Relaxed surfaces of SnScSbO6 (P42nm)

Miller indices refer to the conventional cell with roughly a = 4.7 Å, c = 9.5 Å. A slab's termination, or an adsorbate's site, needn't be the most stable one. Unless it was free, the lattice is the bulk crystal's, which may come from another functional.

A (110) slab (48 O, 8 Sb, 8 Sc and 8 Sn atoms), relaxed in r2SCAN:
72
Lattice="6.7121 0 0 0 9.5073 0 0 0 27.6941" pbc="T T F"
O 0 0.086 7.42
O 0 3.103 7.425
O 0 6.299 7.402
Sc 0 7.898 8.461
Sb 0 1.564 8.604
Sn 0 4.759 8.582
O 2.075 1.537 8.673
O 4.637 1.537 8.673
O 2.124 4.857 8.709
O 4.588 4.857 8.709
O 2.126 7.861 8.732
O 4.586 7.861 8.732
Sc 3.356 3.155 8.946
Sb 3.356 6.342 9.032
Sn 3.356 9.503 8.992
O 0 0.104 10.025
O 0 3.109 9.972
O 0 6.291 10.106
O 3.356 3.123 10.937
O 3.356 6.335 10.937
O 3.356 0.048 10.981
Sn 0 0.012 12.032
Sc 0 3.164 12.018
Sb 0 6.334 12.044
O 1.379 1.575 12.147
O 5.334 1.575 12.147
O 1.309 4.814 12.145
O 5.403 4.814 12.145
O 1.279 7.876 12.158
O 5.434 7.876 12.158
Sb 3.356 1.587 12.263
Sn 3.356 4.749 12.297
Sc 3.356 7.927 12.376
O 3.356 3.112 13.513
O 3.356 0.102 13.566
O 3.356 6.296 13.63
O 0 0.102 14.128
O 0 6.296 14.064
O 0 3.112 14.181
Sc 0 7.927 15.318
Sb 0 1.587 15.431
Sn 0 4.749 15.397
O 1.977 1.575 15.547
O 4.735 1.575 15.547
O 2.047 4.814 15.549
O 4.665 4.814 15.549
O 2.078 7.876 15.536
O 4.635 7.876 15.536
Sb 3.356 6.334 15.65
Sn 3.356 0.012 15.662
Sc 3.356 3.164 15.676
O 0 0.048 16.713
O 0 3.123 16.757
O 0 6.335 16.757
O 3.356 6.291 17.588
O 3.356 0.104 17.669
O 3.356 3.109 17.722
Sc 0 3.155 18.748
Sb 0 6.342 18.663
Sn 0 9.503 18.702
O 1.281 1.537 19.021
O 5.431 1.537 19.021
O 1.232 4.857 18.985
O 5.48 4.857 18.985
O 1.23 7.861 18.962
O 5.482 7.861 18.962
Sb 3.356 1.564 19.091
Sn 3.356 4.759 19.112
Sc 3.356 7.898 19.233
O 3.356 0.086 20.274
O 3.356 3.103 20.269
O 3.356 6.299 20.292

A (100) slab (36 O, 6 Sb, 6 Sc and 6 Sn atoms), relaxed in r2SCAN:
54
Lattice="4.7462 0 0 0 9.5073 0 0 0 28.693" pbc="T T F"
O 1.766 6.273 7.343
O 1.674 0.128 7.397
O 1.57 3.088 7.437
Sc 2.251 7.905 8.298
Sn 2.275 4.733 8.412
Sb 2.248 1.585 8.464
O 3.391 0.118 9.242
O 3.356 3.106 9.22
O 3.435 6.282 9.289
O 0.968 1.582 9.915
O 0.932 4.793 9.928
O 0.918 7.878 9.866
Sn 4.706 0 10.784
Sc 4.68 3.17 10.832
Sb 4.725 6.336 10.758
O 3.72 1.556 11.747
O 3.778 4.838 11.694
O 3.813 7.868 11.656
O 1.362 6.321 12.197
O 1.404 0.07 12.257
O 1.427 3.12 12.284
Sc 2.335 7.916 13.149
Sb 2.33 1.582 13.169
Sn 2.333 4.763 13.16
O 3.254 0.073 14.072
O 3.242 3.119 14.055
O 3.301 6.318 14.112
O 0.928 1.564 14.581
O 0.881 4.826 14.621
O 0.869 7.873 14.638
Sn 4.706 0.01 15.533
Sc 4.708 3.162 15.544
Sb 4.703 6.336 15.524
O 3.777 4.824 16.436
O 3.8 7.873 16.409
O 3.735 1.568 16.496
O 1.347 6.31 16.946
O 1.405 0.085 16.999
O 1.439 3.114 17.037
Sb 2.352 1.582 17.935
Sn 2.333 4.754 17.909
Sc 2.307 7.924 17.861
O 3.305 0.039 18.765
O 3.292 3.125 18.827
O 3.341 6.336 18.778
O 1.062 1.529 19.404
O 1.018 4.872 19.451
O 0.983 7.86 19.473
Sb 4.621 6.339 20.229
Sn 4.648 9.487 20.281
Sc 4.624 3.151 20.395
O 4.048 4.881 21.296
O 3.943 7.842 21.256
O 4.139 1.52 21.35

A (210) slab (60 O, 10 Sb, 10 Sc and 10 Sn atoms), relaxed in r2SCAN with the first 36 atoms held:
90
Lattice="9.5073 0 0 0 10.6128 0 0 0 26.1755" pbc="T T F"
O 1.56 7.197 11.496
O 4.826 7.261 11.517
O 7.87 7.285 11.525
O 6.313 1.492 11.695
O 0.072 1.471 11.759
O 3.116 1.463 11.783
Sn 0.005 8.49 11.927
Sc 3.16 8.49 11.927
Sb 6.335 8.49 11.927
O 0.072 4.897 12.094
O 3.116 4.905 12.071
O 6.313 4.875 12.159
O 4.826 9.719 12.336
O 7.87 9.695 12.329
O 1.56 9.783 12.358
Sb 1.581 1.061 12.988
Sn 4.758 1.061 12.988
Sc 7.914 1.061 12.988
O 1.56 2.952 13.618
O 4.826 3.016 13.64
O 7.87 3.04 13.648
O 6.313 7.86 13.818
O 0.072 7.839 13.882
O 3.116 7.831 13.906
Sn 0.005 4.245 14.049
Sc 3.16 4.245 14.049
Sb 6.335 4.245 14.049
O 0.072 0.652 14.217
O 3.116 0.66 14.193
O 6.313 0.63 14.281
O 1.56 5.538 14.48
O 4.826 5.474 14.459
O 7.87 5.45 14.451
Sb 1.581 7.429 15.111
Sn 4.758 7.429 15.111
Sc 7.914 7.429 15.111
O 6.275 9.411 7.494
O 0.114 9.525 7.493
O 3.088 9.645 7.48
Sc 7.896 9.449 8.557
Sb 1.573 9.646 8.694
Sn 4.74 9.55 8.674
O 1.538 0.974 9.107
O 4.845 0.966 9.136
O 7.856 0.901 9.181
O 3.101 5.589 9.62
O 0.09 5.684 9.623
O 6.291 5.709 9.601
Sb 6.337 2.025 9.864
Sn 9.483 2.072 9.867
Sc 3.155 2.201 9.902
O 4.872 3.281 10.03
O 7.846 3.273 9.968
O 0.116 9.205 9.998
O 3.103 9.25 9.963
O 1.511 3.331 10.063
O 6.283 9.156 10.055
Sc 7.89 5.399 10.663
Sb 1.558 5.346 10.8
Sn 4.768 5.354 10.785
O 1.539 9.326 15.838
O 6.288 3.586 15.903
O 4.86 9.37 15.878
O 7.86 9.406 15.864
O 0.101 3.545 15.963
O 3.11 3.513 16.012
Sb 6.335 0.055 16.107
Sn 9.503 0.052 16.128
Sc 3.147 0.101 16.156
O 0.058 7.08 16.324
O 6.321 7.046 16.364
O 3.118 7.129 16.358
O 1.538 1.13 16.748
O 4.843 1.103 16.719
O 7.861 1.107 16.736
Sb 1.566 3.245 17.359
Sn 4.753 3.246 17.386
Sc 7.893 3.185 17.491
O 1.551 5.149 17.94
O 4.841 5.219 17.997
O 7.854 5.218 18.08
Sb 6.329 6.522 18.244
Sn 9.495 6.498 18.286
O 0.084 2.771 18.446
O 3.1 2.76 18.448
Sc 3.143 6.599 18.378
O 6.294 2.75 18.464
O 7.847 7.636 18.763
O 4.881 7.561 18.912
O 1.509 7.485 19.005
